Relaxed structures: P-3m1 La2O2Se(0001) on P21/m HfS3(001)

5 cells of La2O2Se(0001) on 4 of HfS3(001), with [1-100] along [010]; the film is strained by +1.8% and +0.1% in the plane and −0.7% along its normal. The learned potential PET-MAD placed the film on the substrate, for up to three pairs of terminations. DFT then relaxed up to 6 Å on each side of the interface, with the rest of the substrate held and the rest of the film rigid, and the same atoms of each slab alone.

The interface (24 Hf, 30 La, 30 O, 72 S and 15 Se atoms), relaxed in r2SCAN+rVV10:
171
Lattice="-7.1818 0 0 -3.5909 -10.1914 0 0 0 60.48" pbc="T T F"
S -9.88 -8.275 7.364
S -6.289 -8.275 7.364
S -6.282 -5.255 7.354
S -2.692 -5.255 7.354
S -6.289 -3.179 7.364
S -2.698 -3.179 7.364
S -6.282 -0.159 7.354
S -2.692 -0.159 7.354
Hf -8.081 -9.314 8.913
Hf -4.49 -9.314 8.913
Hf -8.081 -4.219 8.913
Hf -4.49 -4.219 8.913
S -8.081 -6.766 9.814
S -4.49 -6.766 9.814
S -4.49 -1.671 9.814
S -0.899 -1.671 9.814
S -9.876 -9.317 10.761
S -6.285 -9.317 10.761
S -6.285 -4.221 10.761
S -2.694 -4.221 10.761
Hf -6.284 -6.768 11.659
Hf -2.693 -6.768 11.659
Hf -6.284 -1.672 11.659
Hf -2.693 -1.672 11.659
S -8.079 -7.812 13.204
S -4.489 -7.812 13.204
S -8.079 -5.739 13.219
S -4.489 -5.739 13.219
S -8.079 -2.716 13.204
S -4.489 -2.716 13.204
S -4.489 -0.643 13.219
S -0.898 -0.643 13.219
S -9.875 -9.167 16.262
S -6.284 -9.167 16.262
S -6.284 -7.094 16.277
S -2.693 -7.094 16.277
S -6.284 -4.071 16.262
S -2.693 -4.071 16.262
S -6.284 -1.998 16.277
S -2.693 -1.998 16.277
Hf -8.079 -8.138 17.822
Hf -4.489 -8.138 17.822
Hf -8.079 -3.042 17.822
Hf -4.489 -3.042 17.822
S -8.079 -5.589 18.724
S -4.489 -5.589 18.724
S -4.489 -0.493 18.724
S -0.898 -0.493 18.724
S -9.875 -8.138 19.676
S -6.284 -8.138 19.676
S -6.284 -3.043 19.676
S -2.693 -3.043 19.676
Hf -6.284 -5.589 20.577
Hf -2.693 -5.589 20.577
Hf -6.284 -0.494 20.577
Hf -2.693 -0.494 20.577
S -8.079 -9.656 22.138
S -4.489 -9.656 22.138
S -8.08 -6.633 22.122
S -4.489 -6.633 22.122
S -8.079 -4.561 22.138
S -4.489 -4.561 22.138
S -4.489 -1.538 22.122
S -0.898 -1.538 22.122
S -9.875 -7.988 25.18
S -6.284 -7.988 25.18
S -6.284 -5.915 25.196
S -2.693 -5.915 25.196
S -6.284 -2.892 25.18
S -2.693 -2.892 25.18
S -6.284 -0.819 25.196
S -2.693 -0.819 25.196
Hf -8.079 -6.959 26.741
Hf -4.489 -6.959 26.741
Hf -4.489 -1.863 26.741
Hf -0.898 -1.863 26.741
S -8.074 -9.504 27.642
S -4.489 -9.508 27.642
S -8.075 -4.413 27.641
S -4.489 -4.409 27.642
S -6.283 -6.959 28.598
S -2.691 -6.959 28.598
S -6.283 -1.86 28.597
S -2.692 -1.866 28.597
Hf -9.872 -9.496 29.489
Hf -6.283 -9.515 29.494
Hf -6.283 -4.401 29.494
Hf -2.69 -4.422 29.489
S -4.494 -8.466 31.048
S -4.495 -5.452 31.046
S -8.102 -3.365 31.035
S -4.509 -0.362 31.035
S -8.063 -8.47 31.056
S -8.06 -5.448 31.056
S -4.46 -3.376 31.055
S -0.868 -0.351 31.055
O -9.902 -9.028 33.797
O -6.309 -6.984 33.802
O -2.719 -4.936 33.798
O -6.295 -2.917 33.806
O -2.704 -0.859 33.806
La -7.498 -9.019 34.321
La -3.916 -6.986 34.282
La -7.498 -4.951 34.321
La -3.905 -2.903 34.319
La -0.315 -0.876 34.316
Se -5.104 -9.016 36.366
Se -8.705 -6.982 36.364
Se -5.104 -4.948 36.366
Se -1.515 -2.907 36.372
Se -5.106 -0.866 36.372
La -9.9 -9.018 38.407
La -6.309 -6.981 38.406
La -2.718 -4.943 38.408
La -6.307 -2.905 38.408
La -2.716 -0.865 38.408
O -7.513 -9.019 39.035
O -3.923 -6.981 39.035
O -7.513 -4.943 39.035
O -3.922 -2.905 39.035
O -0.332 -0.866 39.035
O -9.893 -9.02 40.793
O -6.303 -6.982 40.793
O -2.712 -4.943 40.793
O -6.303 -2.905 40.793
O -2.712 -0.867 40.793
La -7.503 -9.019 41.417
La -3.913 -6.981 41.417
La -7.503 -4.942 41.417
La -3.913 -2.904 41.417
La -0.322 -0.866 41.417
Se -5.109 -9.02 43.465
Se -8.7 -6.982 43.465
Se -5.109 -4.944 43.465
Se -1.518 -2.906 43.465
Se -5.109 -0.867 43.465
La -9.901 -9.02 45.513
La -6.31 -6.981 45.513
La -2.719 -4.943 45.513
La -6.31 -2.905 45.513
La -2.719 -0.867 45.513
O -7.513 -9.019 46.137
O -3.923 -6.981 46.137
O -7.513 -4.943 46.137
O -3.922 -2.905 46.137
O -0.332 -0.866 46.137
O -9.893 -9.02 47.895
O -6.303 -6.982 47.895
O -2.712 -4.943 47.895
O -6.303 -2.905 47.895
O -2.712 -0.867 47.895
La -7.503 -9.019 48.519
La -3.913 -6.981 48.519
La -7.503 -4.942 48.519
La -3.913 -2.904 48.519
La -0.322 -0.866 48.519
Se -5.111 -9.017 50.58
Se -8.702 -6.979 50.58
Se -5.111 -4.941 50.58
Se -1.52 -2.902 50.58
Se -5.111 -0.864 50.58
La -9.905 -9.018 52.646
La -6.314 -6.98 52.646
La -2.724 -4.942 52.646
La -6.314 -2.903 52.646
La -2.724 -0.865 52.646
O -7.509 -9.019 53.177
O -3.918 -6.981 53.177
O -7.509 -4.942 53.177
O -3.918 -2.904 53.177
O -0.327 -0.866 53.177

The strained slab of P-3m1 La2O2Se(0001) alone (30 La, 30 O and 15 Se atoms), relaxed in r2SCAN+rVV10:
75
Lattice="-7.1818 0 0 -3.5909 -10.1914 0 0 0 33.6" pbc="T T F"
O -9.873 -9.019 7.11
O -6.281 -6.982 7.111
O -2.691 -4.943 7.111
O -6.283 -2.906 7.111
O -2.691 -0.867 7.11
La -7.468 -9.022 7.654
La -3.877 -6.984 7.654
La -7.468 -4.945 7.654
La -3.877 -2.908 7.654
La -7.468 -0.869 7.654
Se -5.081 -9.02 9.699
Se -8.672 -6.981 9.699
Se -5.081 -4.943 9.699
Se -1.49 -2.905 9.699
Se -5.082 -0.867 9.699
La -9.874 -9.019 11.744
La -6.283 -6.98 11.745
La -2.693 -4.942 11.745
La -6.283 -2.904 11.744
La -2.692 -0.866 11.745
O -7.488 -9.019 12.371
O -3.897 -6.981 12.371
O -7.488 -4.943 12.371
O -3.897 -2.905 12.371
O -0.307 -0.866 12.371
O -9.868 -9.02 14.129
O -6.277 -6.982 14.129
O -2.687 -4.943 14.129
O -6.277 -2.905 14.129
O -2.687 -0.867 14.129
La -7.478 -9.019 14.754
La -3.887 -6.981 14.754
La -7.478 -4.942 14.754
La -3.887 -2.904 14.754
La -7.478 -0.866 14.754
Se -5.084 -9.02 16.802
Se -8.675 -6.982 16.802
Se -5.084 -4.944 16.802
Se -1.493 -2.906 16.802
Se -5.084 -0.867 16.802
La -9.876 -9.02 18.849
La -6.285 -6.981 18.849
La -2.694 -4.943 18.849
La -6.285 -2.905 18.849
La -2.694 -0.867 18.849
O -7.488 -9.019 19.473
O -3.897 -6.981 19.473
O -7.488 -4.943 19.473
O -3.897 -2.905 19.473
O -0.307 -0.866 19.473
O -9.868 -9.02 21.231
O -6.277 -6.982 21.231
O -2.687 -4.943 21.231
O -6.277 -2.905 21.231
O -2.687 -0.867 21.231
La -7.478 -9.019 21.855
La -3.887 -6.981 21.855
La -7.478 -4.942 21.855
La -3.887 -2.904 21.855
La -7.478 -0.866 21.855
Se -5.086 -9.017 23.916
Se -8.677 -6.979 23.916
Se -5.086 -4.941 23.916
Se -1.495 -2.902 23.916
Se -5.086 -0.864 23.916
La -9.88 -9.018 25.982
La -6.289 -6.98 25.982
La -2.698 -4.942 25.982
La -6.289 -2.903 25.982
La -2.698 -0.865 25.982
O -7.484 -9.019 26.514
O -3.893 -6.981 26.514
O -7.484 -4.942 26.514
O -3.893 -2.904 26.514
O -7.484 -0.866 26.514
